Relaxed point defects in TeMgBa2O6 (Fm-3m)

Each is one defect in a periodic cell, named by the atoms that it adds and removes. Nearby atoms may have rearranged, and its site needn't be the most stable one. Unless it was free, the lattice is the bulk crystal's, which may come from another functional.

Ba in place of one O atom (Ba13Mg6O35Te6, charge +3, atomic moments summing to 0.8 μB), loosely relaxed in r2SCAN:
60
Lattice="8.1375 4.0687 -4.0687 4.0687 -8.1375 -4.0687 -4.0687 -4.0687 -8.1375" pbc="T T T"
Ba 6.068 -6.187 -14.233
O 4.086 -2.015 -12.262
O 2.08 -8.186 -12.201
O 5.982 -8.174 -12.231
Te 3.992 -8.084 -12.203
O 4.013 -6.202 -12.217
O 8.102 -6.1 -12.185
Mg 4.051 -4.166 -12.224
O 6.147 -4.169 -12.193
Te 8.079 -4.187 -12.179
Ba 1.972 -2.125 -10.688
O 0.001 -4.026 -10.434
O 4.01 -8.122 -10.262
O 8.072 -4.141 -10.253
O 4.08 -0.06 -10.279
Ba 6.033 -6.165 -10.193
Ba 1.925 -6.119 -10.162
O -0.04 -8.245 -10.053
O 3.972 -4.092 -10.08
Ba 6 -2.201 -10.072
Ba 1.977 -10.093 -10.035
O 8.054 -6.226 -8.269
O 5.905 -4.09 -8.151
Mg 8.054 -4.087 -8.18
O 10.233 -4.079 -8.209
Te 12.128 -4.077 -8.183
O 3.946 -2.129 -8.178
O 1.895 -8.235 -8.113
Mg 3.987 -8.117 -8.119
O -0.028 -6.38 -8.136
O 3.938 -6.015 -8.131
Ba -0.677 -4.113 -8.14
Te 3.977 -4.108 -8.148
O 2.059 -3.93 -8.145
Mg 2.02 -1.966 -8.142
O 8.052 -2.041 -8.081
O 0.093 -1.842 -8.079
O 6.123 -0.087 -8.071
Mg 4.085 0.007 -8.142
Te 8.039 -0.126 -8.017
Ba 6.012 -6.014 -6.249
O 3.978 -4.075 -6.217
Ba 6.052 1.989 -6.16
O 4.102 -8.147 -6.056
Ba 1.937 -6.123 -6.114
Ba 6.006 -2.087 -6.08
O 3.922 -0.124 -6.061
O 8.077 -0.108 -6.126
O 8.085 -4.123 -6.003
O -0.033 -4.128 -5.825
Ba 1.906 -2.162 -5.619
O 5.934 -0.055 -4.202
Te 3.983 -0.05 -4.169
O 4.118 -6.204 -4.091
O 2.045 -0.028 -4.062
Mg 4.058 -4.149 -4.021
O 3.99 -2.001 -4.036
O 1.88 -4.176 -3.944
O -0.074 -2.222 -3.949
Ba 1.942 -2.249 -2.053

Mg in place of one O atom (Ba12Mg7O35Te6, charge +2), loosely relaxed in r2SCAN:
60
Lattice="8.1375 4.0687 -4.0687 4.0687 -8.1375 -4.0687 -4.0687 -4.0687 -8.1375" pbc="T T T"
Ba 6.111 -6.094 -14.239
O 2.127 -8.119 -12.211
Te 4.057 -8.137 -12.204
O 5.988 -8.142 -12.185
O 4.059 -6.196 -12.204
O 8.13 -5.943 -12.191
Mg 3.977 -4.154 -12.198
O 6.154 -4.039 -12.183
O 4.054 -2.083 -12.185
Mg 5.919 -2.143 -12.218
O 4.039 -8.126 -10.275
O -0.062 -4.062 -10.286
O 8.121 -3.976 -10.275
Ba 2.024 -6.084 -10.195
Ba 6.092 -6.079 -10.17
Ba 2.096 -1.998 -10.177
O 4.085 0.009 -10.171
Ba 2.015 -10.119 -10.143
O -0.052 -8.057 -10.057
O 4.098 -4.045 -10.028
Ba 6.102 -2.031 -9.676
Mg 4.034 -8.061 -8.174
O 1.886 -8.004 -8.162
O -0.288 -6.08 -8.156
Te -0.02 -8.106 -8.13
O 8.183 -6.152 -8.143
O 4.068 -6.005 -8.14
O 2.14 -4.094 -8.128
Te 4.062 -4.094 -8.101
O 6.022 -4.082 -8.065
Mg 8.207 -4.086 -8.089
O 10.37 -4.061 -8.13
Te -3.974 -4.012 -8.127
Mg 0.192 -4.016 -8.144
O 4.053 -2.145 -8.061
O -0.056 -1.964 -8.13
O 8.169 -1.927 -8.085
O 6.202 0.025 -8.067
Mg 4.036 0.075 -8.1
O 4.06 -4.093 -6.187
Ba 2.04 -1.993 -6.178
O 8.204 0.068 -6.228
O 4.085 -8.138 -6.091
Ba 2.066 -6.105 -6.066
Ba 6.113 -6.07 -6.135
Ba 6.157 2.074 -6.092
O -0.102 -4.099 -6.028
O 8.157 -4.069 -5.996
Ba 6.106 -2.028 -6.039
O 4.109 0.066 -6.026
O 1.934 -4.03 -4.167
O -0.026 -2.1 -4.155
O 2.149 0.059 -4.159
O 4.084 -6.117 -4.052
Mg 4.109 -4.079 -4.116
Te -0.003 -4.044 -4.082
O 4.082 -1.897 -4.141
Te 4.095 0.067 -4.109
O 6.007 0.007 -4.048
Ba 2.058 -1.978 -2.544

Mg in place of one O atom (Ba12Mg7O35Te6, charge +4), loosely relaxed in r2SCAN:
60
Lattice="8.1375 4.0687 -4.0687 4.0687 -8.1375 -4.0687 -4.0687 -4.0687 -8.1375" pbc="T T T"
Ba 6.041 -6.048 -14.195
O 2.12 -8.154 -12.208
Te 4.056 -8.153 -12.22
O 6.003 -8.144 -12.239
O 4.037 -6.223 -12.214
O 8.173 -5.99 -12.206
Mg 3.934 -4.247 -12.174
O 6.152 -4.173 -12.192
Te 8.144 -4.088 -12.194
Mg 5.924 -2.341 -12.229
O 4.145 -1.833 -12.165
O 4.272 0.032 -10.357
O 4.067 -8.137 -10.297
O -0.052 -4.053 -10.274
O 8.108 -3.993 -10.287
Ba 2.029 -6.102 -10.198
Ba 6.09 -6.101 -10.169
Ba 2.064 -10.083 -10.126
O 4.11 -4.024 -10.066
Ba 2.024 -2.048 -10.132
O -0.026 -8.07 -10.041
Ba 6.146 -2.002 -9.677
Mg 4.079 -8.056 -8.248
O 2.148 -4.094 -8.159
Mg 0.211 -4.016 -8.155
O 1.917 -8.006 -8.116
O 8.16 -6.155 -8.142
O -0.331 -6.086 -8.139
O 4.072 -6.005 -8.14
Te 4.068 -4.084 -8.127
O 6.014 -4.063 -8.083
Mg 8.105 -4.092 -8.081
O 10.166 -4.044 -8.145
Te 11.993 -3.978 -8.122
O 4.049 -2.125 -8.105
O -0.046 -1.978 -8.144
O 8.162 -1.891 -8.056
O 6.201 0.045 -8.065
Mg 4.037 0.049 -8.045
Ba 6.127 -6.03 -6.161
O 4.049 -4.079 -6.205
Ba 2.052 -1.992 -6.177
O 8.209 0.113 -6.18
Ba 1.992 -6.022 -6.125
Ba 6.096 2.027 -6.125
O -0.075 -4.071 -6.013
O 8.142 -4.074 -6.004
Ba 6.087 -2.032 -6.04
O 4.107 0.064 -6.011
O 4.297 -8.136 -5.88
O 4.125 -6.189 -4.065
Mg 4.122 -4.051 -4.134
Te 0.002 -4.015 -4.054
O 1.946 -4.039 -4.142
O -0.014 -2.07 -4.111
O 4.113 -1.887 -4.129
O 2.141 0.043 -4.136
Te 4.094 0.072 -4.099
O 6.018 0.062 -4.043
Ba 2.117 -1.98 -2.542

Mg in place of one O atom (Ba12Mg7O35Te6, charge +3, atomic moments summing to 0.7 μB), loosely relaxed in r2SCAN:
60
Lattice="8.1375 4.0687 -4.0687 4.0687 -8.1375 -4.0687 -4.0687 -4.0687 -8.1375" pbc="T T T"
Ba 6.08 -6.071 -14.216
O 2.123 -8.138 -12.209
Te 4.054 -8.143 -12.209
O 5.993 -8.141 -12.21
O 4.043 -6.207 -12.208
O 8.163 -5.966 -12.197
Mg 3.95 -4.199 -12.184
O 6.153 -4.124 -12.189
Te 8.131 -4.063 -12.197
Mg 5.912 -2.271 -12.228
O 4.08 -1.975 -12.171
O 4.051 -8.131 -10.282
O -0.054 -4.054 -10.283
O 8.114 -3.981 -10.281
Ba 2.028 -6.093 -10.195
Ba 6.093 -6.09 -10.17
Ba 2.055 -2.021 -10.153
O 4.135 0.009 -10.238
Ba 2.041 -10.099 -10.135
O -0.036 -8.061 -10.048
O 4.107 -4.033 -10.049
Ba 6.131 -2.012 -9.678
Mg 4.058 -8.059 -8.204
O 1.901 -7.997 -8.137
O 8.172 -6.153 -8.145
O -0.322 -6.085 -8.147
O 4.077 -6.004 -8.141
O 2.146 -4.095 -8.145
Te 4.068 -4.088 -8.116
O 6.021 -4.069 -8.076
Mg 8.167 -4.087 -8.086
O 10.278 -4.051 -8.135
Mg 0.203 -4.016 -8.149
Te 12.153 -4.004 -8.123
O 4.052 -2.135 -8.085
O -0.049 -1.97 -8.135
O 8.17 -1.905 -8.068
O 6.207 0.036 -8.068
Mg 4.039 0.062 -8.081
O 4.058 -4.084 -6.198
Ba 2.049 -1.992 -6.176
O 8.212 0.098 -6.202
Ba 2.037 -6.065 -6.092
Ba 6.121 -6.049 -6.148
Ba 6.126 2.053 -6.111
O 4.149 -8.143 -6.011
O -0.082 -4.084 -6.019
O 8.148 -4.071 -5.998
Ba 6.097 -2.03 -6.042
O 4.11 0.065 -6.023
O 1.945 -4.031 -4.152
O 4.096 -6.148 -4.058
Mg 4.117 -4.067 -4.124
Te 0.005 -4.024 -4.065
O -0.017 -2.082 -4.135
O 4.102 -1.892 -4.136
O 2.147 0.053 -4.15
Te 4.095 0.07 -4.108
O 6.013 0.037 -4.048
Ba 2.096 -1.97 -2.544

Mg in place of one Te atom (Ba12Mg7O36Te5, charge -4), loosely relaxed in r2SCAN:
60
Lattice="8.1375 4.0687 -4.0687 4.0687 -8.1375 -4.0687 -4.0687 -4.0687 -8.1375" pbc="T T T"
Ba 6.227 -6.216 -14.365
Mg 0.005 -12.201 -12.206
O 2.141 -8.084 -12.178
Te 4.069 -8.123 -12.191
O 5.998 -8.109 -12.154
O 4.072 -6.181 -12.178
O 8.143 -5.991 -12.175
Mg 4.093 -4.067 -12.229
O 6.212 -4.093 -12.205
O 4.068 -2.104 -12.208
Ba 1.915 -10.295 -10.283
O 4.067 -8.109 -10.25
O 0.025 -4.094 -10.297
O 8.112 -4.066 -10.276
Ba 2.152 -1.901 -10.303
Ba 5.995 -1.903 -10.301
Ba 2.017 -6.096 -10.15
Ba 6.122 -6.083 -10.165
O -0.002 -8.107 -10.06
O 4.073 -4.089 -10.064
O 4.068 0.004 -10.102
O 1.928 -8.136 -8.16
O 8.114 -6.229 -8.162
O 4.067 -5.995 -8.157
Mg 4.048 -8.16 -8.133
Te 0.002 -8.133 -8.133
O 0.026 -6.207 -8.134
O -1.958 -4.064 -8.14
Mg 0.012 -4.071 -8.133
O 2.132 -4.063 -8.14
Te 4.069 -4.069 -8.137
O 6.007 -4.071 -8.132
Mg 8.126 -4.063 -8.141
O 10.095 -4.07 -8.133
O 4.073 -2.141 -8.116
O 0.024 -1.906 -8.111
O 8.112 -1.928 -8.139
Mg 4.093 0.025 -8.139
O 6.211 0.001 -8.111
O 4.073 -8.139 -6.17
O 4.067 -4.045 -6.209
O 8.143 -0.03 -6.213
Ba 2.015 -2.053 -6.108
Ba 6.122 -2.038 -6.121
Ba 2.145 -6.231 -5.974
Ba 5.989 -6.232 -5.972
O 0.026 -4.069 -5.997
O 8.113 -4.041 -5.975
O 4.072 -0.027 -6.022
Ba 6.227 2.161 -5.988
O 4.073 -6.033 -4.064
Te 0.001 -4.071 -4.072
O 1.928 -4.044 -4.069
O -0.002 -2.144 -4.096
O 4.067 -1.954 -4.095
O 5.998 -0.051 -4.095
O 2.141 -0.026 -4.119
Te 4.069 -0.013 -4.081
Mg 4.047 -4.071 -4.044
Ba 1.914 -1.921 -1.908

Mg in place of one Te atom (Ba12Mg7O36Te5, charge -3, atomic moments summing to 0.9 μB), loosely relaxed in r2SCAN:
60
Lattice="8.1375 4.0687 -4.0687 4.0687 -8.1375 -4.0687 -4.0687 -4.0687 -8.1375" pbc="T T T"
Ba 6.218 -6.203 -14.352
O 2.14 -8.098 -12.19
Te 4.07 -8.121 -12.191
O 6 -8.122 -12.168
O 4.075 -6.185 -12.188
O 8.143 -6.003 -12.189
Mg 4.091 -4.077 -12.215
O 6.211 -4.091 -12.205
O 4.07 -2.088 -12.201
Ba 1.927 -10.279 -10.269
O 4.066 -8.119 -10.254
O 0.018 -4.084 -10.292
O 8.12 -4.072 -10.28
Ba 2.125 -1.935 -10.27
Ba 6.022 -1.935 -10.269
Ba 2.021 -6.106 -10.162
Ba 6.117 -6.096 -10.172
O -0.005 -8.12 -10.073
O 4.072 -4.085 -10.064
O 4.07 -0.003 -10.117
O 1.927 -8.138 -8.159
O 8.122 -6.224 -8.153
O 4.065 -5.995 -8.153
Te 0 -8.141 -8.144
Mg 4.047 -8.147 -8.143
O 0.018 -6.21 -8.14
O -1.968 -4.063 -8.14
Mg 0.023 -4.071 -8.131
O 2.131 -4.063 -8.141
Te 4.07 -4.068 -8.136
O 6.009 -4.07 -8.134
Mg 8.116 -4.064 -8.142
O 10.106 -4.07 -8.135
O 4.073 -2.141 -8.121
O 0.019 -1.911 -8.12
O 8.121 -1.925 -8.132
Mg 4.093 0.011 -8.128
O 6.213 0.001 -8.112
O 4.069 -8.132 -6.156
O 4.066 -4.049 -6.21
O 8.145 -0.016 -6.2
Ba 2.022 -2.042 -6.098
Ba 6.117 -2.033 -6.108
Ba 2.117 -6.196 -6.006
Ba 6.014 -6.196 -6.007
O 0.018 -4.063 -5.993
O 8.123 -4.051 -5.981
O 4.073 -0.018 -6.019
Ba 6.213 2.143 -6.002
Mg 4.071 -8.134 -4.069
O 4.07 -6.047 -4.072
Te 0.002 -4.062 -4.062
Mg 4.048 -4.06 -4.057
O 1.929 -4.045 -4.066
O -0.004 -2.132 -4.083
O 4.065 -1.95 -4.084
O 2.14 -0.015 -4.104
Te 4.069 -0.013 -4.082
O 5.999 -0.038 -4.081
Ba 1.923 -1.932 -1.921

Te in place of one O atom (Ba12Mg6O35Te7, charge +2), loosely relaxed in r2SCAN:
60
Lattice="8.1375 4.0687 -4.0687 4.0687 -8.1375 -4.0687 -4.0687 -4.0687 -8.1375" pbc="T T T"
Ba 5.987 -6.029 -14.171
O 2.124 -8.212 -12.207
Te 4.056 -8.197 -12.205
O 5.981 -8.214 -12.173
O 4.049 -6.259 -12.193
O 8.123 -6.012 -12.208
Mg 4.109 -4.158 -12.19
O 6.163 -4.095 -12.199
Te 8.09 -4.078 -12.207
O 4.509 -1.73 -12.189
O 4.049 -8.194 -10.267
O 0.118 -4.094 -10.309
O 8.114 -4.111 -10.272
O 3.721 0.109 -10.284
Ba 2.071 -6.156 -10.209
Ba 6.112 -6.189 -10.179
Ba 2.09 -2.034 -10.183
O -0.028 -8.135 -10.076
O 4.123 -4.115 -10.052
Ba 2.005 -10.029 -10.034
Ba 6.167 -2.331 -9.86
Mg 0.432 -3.984 -8.346
O 10.073 -4.188 -8.206
O -0.029 -2.029 -8.157
Mg 4.046 -0.009 -8.165
O 6.178 -0.017 -8.212
O 1.897 -8.105 -8.143
Mg 4.059 -8.122 -8.122
O -0.058 -6.208 -8.141
O 8.142 -6.222 -8.137
O 4.088 -6.049 -8.133
Mg 8.102 -4.155 -8.08
O 2.231 -4.112 -8.147
Te 4.114 -4.129 -8.107
Te 11.869 -3.823 -8.145
O 4.106 -2.185 -8.124
O 8.154 -1.933 -8.105
O 6.05 -4.175 -8.048
Te -1.987 -4.383 -7.894
Ba 1.926 -6.05 -6.168
Ba 6.105 -6.093 -6.177
O 4.076 -4.104 -6.196
O 8.095 0.04 -6.214
Ba 6.066 2.012 -6.164
Ba 2.057 -2.026 -6.093
Ba 6.12 -2.032 -6.079
O 3.899 -8.051 -5.989
O 8.146 -4.119 -5.99
O 0.076 -4.024 -6.02
O 4.104 -0.006 -6.019
O 3.787 -6.034 -4.086
Te -0.025 -4.051 -4.095
O 1.909 -4.034 -4.083
Mg 4.07 -4.041 -4.113
O -0.05 -2.102 -4.071
O 4.152 -1.942 -4.099
O 2.175 -0.04 -4.05
Te 4.128 -0.002 -4.089
O 6.088 0.054 -4.096
Ba 2.069 -2.161 -2.267

Te in place of one O atom (Ba12Mg6O35Te7, charge +4), loosely relaxed in r2SCAN:
60
Lattice="8.1375 4.0687 -4.0687 4.0687 -8.1375 -4.0687 -4.0687 -4.0687 -8.1375" pbc="T T T"
Ba 6.069 -6.093 -14.194
O 5.884 -8.189 -12.26
Te 3.967 -8.024 -12.259
O 2.056 -8.115 -12.248
O 3.996 -6.138 -12.23
O 8.127 -6.064 -12.187
Mg 4.082 -4.076 -12.188
O 6.193 -4.12 -12.194
Te 8.117 -4.143 -12.181
O 4.257 -1.888 -12.203
O 3.991 -8.16 -10.341
O 4.256 -0.003 -10.32
Ba 1.99 -6.098 -10.227
Ba 6.037 -6.089 -10.226
O 8.154 -4.084 -10.249
O -0.132 -3.995 -10.239
Ba 2.001 -2.018 -10.189
O -0.004 -8.179 -10.058
O 4.044 -4.027 -10.126
Ba 6.102 -2.113 -10.095
Ba 1.988 -10.072 -10.01
Te -0.96 -3.651 -8.553
O 2.138 -3.938 -8.267
Mg 4.043 -8.145 -8.181
O -0.047 -6.296 -8.154
O 8.048 -6.175 -8.153
O 3.951 -5.954 -8.175
Te 4.029 -4 -8.207
O 5.961 -4.012 -8.196
O 4.045 -2.081 -8.181
O -0.128 -1.967 -8.2
O 1.932 -8.148 -8.094
Mg 8.07 -4.063 -8.145
O 10.249 -4.128 -8.08
Te 12.121 -4.088 -8.119
O 8.154 -1.962 -8.114
Mg 4.08 -0.02 -8.13
O 6.195 -0.016 -8.092
Te 8.12 -0.029 -8.064
Mg 0.819 -4.832 -7.387
Ba 5.895 -5.835 -6.374
O 3.953 -4.032 -6.252
Ba 1.99 -1.986 -6.108
Ba 6.037 -1.984 -6.117
O 3.998 0.02 -6.071
O 8.123 -0.017 -6.143
Ba 6.071 1.989 -6.116
O 4.127 -8.149 -5.96
O 8.049 -4.063 -6.03
Ba 2.199 -6.349 -5.853
O -0.035 -4.068 -5.911
Te 3.967 0.052 -4.185
O 4.124 -6.247 -4.058
O 1.935 -4.116 -4.053
Mg 4.045 -4.032 -4.059
O 2.056 0.042 -4.095
O -0.005 -2.151 -4.036
O 3.992 -1.865 -4.043
O 5.883 0.056 -4.019
Ba 1.988 -2.197 -2.138

Te in place of one O atom (Ba12Mg6O35Te7, charge +6), loosely relaxed in r2SCAN:
60
Lattice="8.1375 4.0687 -4.0687 4.0687 -8.1375 -4.0687 -4.0687 -4.0687 -8.1375" pbc="T T T"
Ba 6.05 -6.129 -14.232
O 4.081 -1.93 -12.253
O 3.85 -9.88 -12.202
O 5.985 -8.204 -12.222
O 2.115 -7.988 -12.178
Te 4.05 -8.017 -12.201
O 4.112 -6.118 -12.199
O 8.056 -6.116 -12.243
Te 8.06 -4.232 -12.216
O 6.165 -3.998 -12.237
Mg 4.072 -4.105 -12.14
O 4.185 -0.062 -10.4
O 4.09 -8.078 -10.252
O 8.071 -4.136 -10.3
Ba 2.106 -1.937 -10.301
Ba 1.997 -10.056 -10.153
Ba 6.048 -6.112 -10.165
O -0.08 -8.164 -10.08
Ba 2.052 -6.116 -10.142
O 4.061 -4.107 -10.008
Ba 5.919 -2.288 -9.902
O -0.172 -4.041 -9.588
O 8.057 -1.94 -8.273
O 6.142 -0.037 -8.261
Mg 4.038 -8.056 -8.188
O 10.138 -4.083 -8.188
Te 11.99 -4.101 -8.2
O 1.849 -8.168 -8.14
O 0.03 -6.266 -8.134
O 4.147 -6.052 -8.064
Te -1.109 -4.783 -8.144
O 2.245 -4.29 -8.063
Te 4.102 -4.136 -8.056
O 6.023 -4.087 -8.058
Mg 8.07 -4.085 -8.113
Mg 0.862 -3.17 -8.11
O 3.965 -2.184 -8.089
Te 8.013 -0.071 -8.055
Mg 3.997 -0.039 -8.145
O 8.137 -6.245 -8.024
O -0.219 -4.048 -6.663
O 8.038 -0.049 -6.181
Ba 6.031 2.019 -6.169
Ba 2.012 -6.129 -6.132
Ba 6.106 -6.002 -6.126
O 4.073 -4.069 -6.127
Ba 6.078 -2.078 -6.053
O 4.201 -8.206 -5.989
O 8.141 -3.982 -6.009
Ba 2.116 -1.914 -5.958
O 4.092 0.008 -6.047
O 1.776 -4.117 -4.241
O -0.076 -2.234 -4.201
Te 4.069 0.017 -4.181
O 4.168 -6.302 -4.113
Mg 4.175 -4.09 -4.08
O 4.044 -1.879 -3.963
O 2.176 -0.019 -3.984
O 5.941 0.014 -3.907
Ba 1.876 -2.297 -2.332

Te in place of one O atom (Ba12Mg6O35Te7, charge +3, atomic moments summing to 0.8 μB), loosely relaxed in r2SCAN:
60
Lattice="8.1375 4.0687 -4.0687 4.0687 -8.1375 -4.0687 -4.0687 -4.0687 -8.1375" pbc="T T T"
Ba 6.094 -6.116 -14.21
O 5.902 -8.159 -12.236
O 2.072 -8.139 -12.244
Te 3.987 -8.046 -12.245
O 3.994 -6.15 -12.225
O 8.13 -6.061 -12.175
Mg 4.064 -4.076 -12.195
O 6.196 -4.122 -12.187
Te 8.123 -4.142 -12.174
O 4.118 -1.979 -12.201
Te 4.064 -0.036 -12.172
O 3.996 -8.149 -10.317
O -0.022 -4.094 -10.255
Ba 1.994 -6.114 -10.217
Ba 6.046 -6.092 -10.223
O 8.154 -4.093 -10.243
Ba 2.017 -2 -10.208
O 4.118 -0.006 -10.229
O 4.023 -4.023 -10.134
Ba 6.082 -2.08 -10.127
Ba 1.984 -10.099 -10.011
O -0.001 -8.183 -10.049
Te -1.023 -3.57 -8.637
O 2.123 -3.951 -8.256
Mg 4.046 -8.161 -8.154
O 3.958 -5.941 -8.202
Mg 8.106 -4.051 -8.157
Te 4.008 -3.983 -8.225
O 5.954 -3.964 -8.243
O 4.023 -2.074 -8.185
O 1.935 -8.172 -8.105
O -0.041 -6.309 -8.148
O 8.063 -6.181 -8.137
O 10.292 -4.102 -8.105
O -0.022 -1.953 -8.112
O 8.154 -1.965 -8.114
Mg 4.063 -0.013 -8.131
O 6.197 -0.021 -8.086
Te 8.124 -0.035 -8.065
Mg 0.72 -4.782 -7.427
Ba 5.867 -5.771 -6.438
O 3.958 -4.005 -6.266
Ba 1.993 -1.992 -6.093
Ba 6.046 -1.985 -6.116
O 3.994 0.017 -6.058
O 8.129 -0.032 -6.147
Ba 6.094 2.002 -6.092
O 4.104 -8.147 -6.009
O 8.063 -4.072 -6.026
Ba 2.201 -6.326 -5.882
O -0.039 -4.062 -5.899
Te 3.987 0.038 -4.162
O 4.104 -6.199 -4.061
O 3.996 -1.89 -4.058
O 2.072 0.037 -4.069
O 1.935 -4.104 -4.034
Mg 4.046 -4.055 -4.046
O -0.002 -2.159 -4.026
O 5.902 0.029 -4.049
Ba 1.984 -2.196 -2.109

Te in place of one O atom (Ba12Mg6O35Te7, charge +1, atomic moments summing to 0.7 μB), loosely relaxed in r2SCAN:
60
Lattice="8.1375 4.0687 -4.0687 4.0687 -8.1375 -4.0687 -4.0687 -4.0687 -8.1375" pbc="T T T"
Ba 6.041 -6.065 -14.212
O 2.156 -8.193 -12.191
Te 4.098 -8.146 -12.198
O 6.025 -8.129 -12.172
O 4.07 -6.209 -12.198
O 8.097 -5.987 -12.225
Te 8.1 -4.051 -12.218
Mg 4.049 -4.046 -12.212
O 6.165 -4.011 -12.228
O 3.853 -1.941 -12.241
O 4.08 -8.148 -10.254
O 0.1 -4.087 -10.298
O 8.097 -4.088 -10.284
O 3.814 0.027 -10.276
Ba 6.117 -6.159 -10.185
Ba 2.072 -6.144 -10.207
Ba 2.073 -2.03 -10.195
O -0.021 -8.134 -10.092
Ba 2.023 -10.004 -10.036
O 4.121 -4.12 -10.035
Ba 6.11 -2.295 -9.923
Mg 0.484 -3.909 -8.341
O 0.058 -6.194 -8.18
O 10.046 -4.051 -8.189
Te 11.894 -4.048 -8.17
Mg 4.047 -0.006 -8.177
O 6.17 0.007 -8.214
Te 8.108 0.001 -8.163
O 1.91 -8.133 -8.142
Mg 4.074 -8.126 -8.106
O 8.15 -6.231 -8.143
O 4.111 -6.047 -8.116
O 6.063 -4.161 -8.055
O 2.263 -4.118 -8.114
Te 4.134 -4.129 -8.094
Mg 8.096 -4.12 -8.098
O 4.116 -2.188 -8.103
O 0.103 -1.933 -8.14
O 8.105 -1.935 -8.127
Te -1.869 -4.267 -7.92
Ba 6.121 -6.068 -6.157
O 4.104 -4.108 -6.175
O 8.089 0.008 -6.229
Ba 1.972 -6.083 -6.133
Ba 2.069 -2.019 -6.078
Ba 6.117 -2.036 -6.065
Ba 6.044 1.994 -6.15
O 3.912 -8.131 -6.034
O 8.154 -4.081 -5.99
O 0.09 -4.032 -6.01
O 4.076 -0.022 -6.017
O 3.906 -6.184 -4.085
O 1.919 -4.07 -4.061
Mg 4.065 -4.108 -4.091
O -0.024 -2.121 -4.073
O 4.086 -1.966 -4.078
Te 4.1 -0.022 -4.081
O 6.028 -0.041 -4.093
O 2.157 -0.032 -4.038
Ba 2.019 -2.163 -2.203

Te in place of one O atom (Ba12Mg6O35Te7, charge +5, atomic moments summing to 0.7 μB), loosely relaxed in r2SCAN:
60
Lattice="8.1375 4.0687 -4.0687 4.0687 -8.1375 -4.0687 -4.0687 -4.0687 -8.1375" pbc="T T T"
Ba 6.096 -6.117 -14.252
O 6.017 -8.111 -12.21
O 2.151 -8.006 -12.18
Te 4.088 -7.992 -12.203
O 4.121 -6.083 -12.2
O 8.054 -6.071 -12.244
Te 8.115 -4.189 -12.217
O 6.214 -3.898 -12.225
O 4.031 -1.97 -12.231
Mg 4.108 -4.05 -12.143
O 4.101 -8.049 -10.259
O 8.11 -4.131 -10.287
O 4.117 -0.049 -10.308
Ba 1.987 -10.074 -10.189
Ba 2.067 -6.102 -10.151
Ba 6.07 -6.082 -10.163
Ba 2.125 -1.922 -10.244
O -0.06 -8.131 -10.09
O 4.056 -4.107 -9.981
Ba 5.909 -2.289 -9.813
O -0.373 -4.162 -9.586
O 1.906 -8.222 -8.156
Mg 4.014 -8.048 -8.186
Te -1.257 -5.043 -8.158
O 10.214 -4.075 -8.163
Te 12.101 -4.083 -8.18
O 8.051 -1.958 -8.246
Mg 4.015 0.011 -8.17
O 6.13 -0.043 -8.225
O 0.216 -6.279 -8.12
O 4.103 -6.034 -8.054
Mg 8.127 -4.095 -8.097
Mg 0.656 -3.358 -8.138
O -0.084 -1.73 -8.131
Te 7.999 -0.084 -8.074
O 8.132 -6.249 -7.994
O 2.236 -4.171 -8.026
Te 4.102 -4.126 -8.031
O 6.035 -4.124 -8.031
O 4.029 -2.172 -8.047
O -0.433 -4.149 -6.703
O 8.058 -0.04 -6.201
O 4.118 -8.214 -6.054
Ba 2.049 -6.156 -6.101
Ba 6.095 -6.035 -6.091
O 4.09 -4.069 -6.113
Ba 2.104 -1.913 -6.066
O 4.103 0.035 -6.061
Ba 6.073 2.051 -6.134
O 8.159 -3.967 -6.002
Ba 6.093 -2.069 -6.039
O 1.749 -4.126 -4.305
O -0.09 -2.257 -4.271
Te 4.06 0.017 -4.199
O 4.079 -6.21 -4.095
Mg 4.191 -4.102 -4.08
O 4.04 -1.885 -4.009
O 2.165 -0.006 -4.036
O 5.924 0.005 -3.889
Ba 1.857 -2.273 -2.459

Te in place of one Ba atom (Ba11Mg6O36Te7, charge +2), loosely relaxed in r2SCAN:
60
Lattice="8.1375 4.0687 -4.0687 4.0687 -8.1375 -4.0687 -4.0687 -4.0687 -8.1375" pbc="T T T"
Ba 6.015 -6.088 -14.243
O 8.365 -6.093 -12.514
O 2.136 -8.097 -12.269
O 6.263 -4.154 -12.256
Te 4.046 -8.152 -12.203
O 6.011 -8.115 -12.231
O 4.073 -6.19 -12.229
Mg 4.02 -4.127 -12.183
O 4.112 -1.878 -12.153
O 8.161 -4.186 -10.356
O 4.105 -8.106 -10.298
O -0.023 -4.065 -10.266
Ba 2.061 -6.111 -10.207
Ba 6.071 -6.115 -10.162
Ba 6.13 -2.153 -10.194
Ba 2.007 -2.064 -10.161
O 0.014 -8.067 -10.111
O 4.08 -4.055 -10.081
O 4.211 0.127 -10.136
Te 1.553 -10.76 -9.863
O 6.086 0.19 -8.408
Mg 4.043 -8.149 -8.264
Te 0.055 -8.07 -8.212
O 4.068 -6.012 -8.154
O 0.04 -1.925 -8.193
O 8.056 -1.875 -8.19
O 1.958 -8.103 -8.146
O -0.014 -6.164 -8.121
O 8.145 -6.193 -8.142
O 2.132 -4.067 -8.14
Te 4.066 -4.085 -8.136
O 6.01 -4.072 -8.143
Mg 8.098 -4.122 -8.093
Mg 0.018 -3.996 -8.139
O 10.316 -4.046 -8.084
O 4.081 -2.141 -8.138
Mg 3.907 -0.155 -7.99
O -2.137 -3.976 -7.91
O 8.024 0.006 -6.271
O 4.062 -4.096 -6.2
Ba 2.048 -6.073 -6.145
Ba 6.126 -6.073 -6.094
Ba 6.091 -2.067 -6.082
Ba 1.995 -2.025 -6.109
Ba 6.107 2.051 -6.081
O 4.127 -8.084 -6.002
O -0.042 -4.006 -6.02
O 8.154 -4.046 -6.026
O 4.099 0.04 -6.024
Te 4.083 -8.114 -4.123
O 1.961 -4.068 -4.074
Mg 4.159 -4.058 -4.05
Te 0.066 -4.026 -4.114
O -0.008 -2.121 -4.054
O 4.074 -1.92 -4.089
O 2.134 0.002 -4.094
Te 4.065 0.008 -4.072
O 6.005 0.024 -4.072
O 4.114 -6.208 -3.9
Ba 2.071 -2.011 -2.072
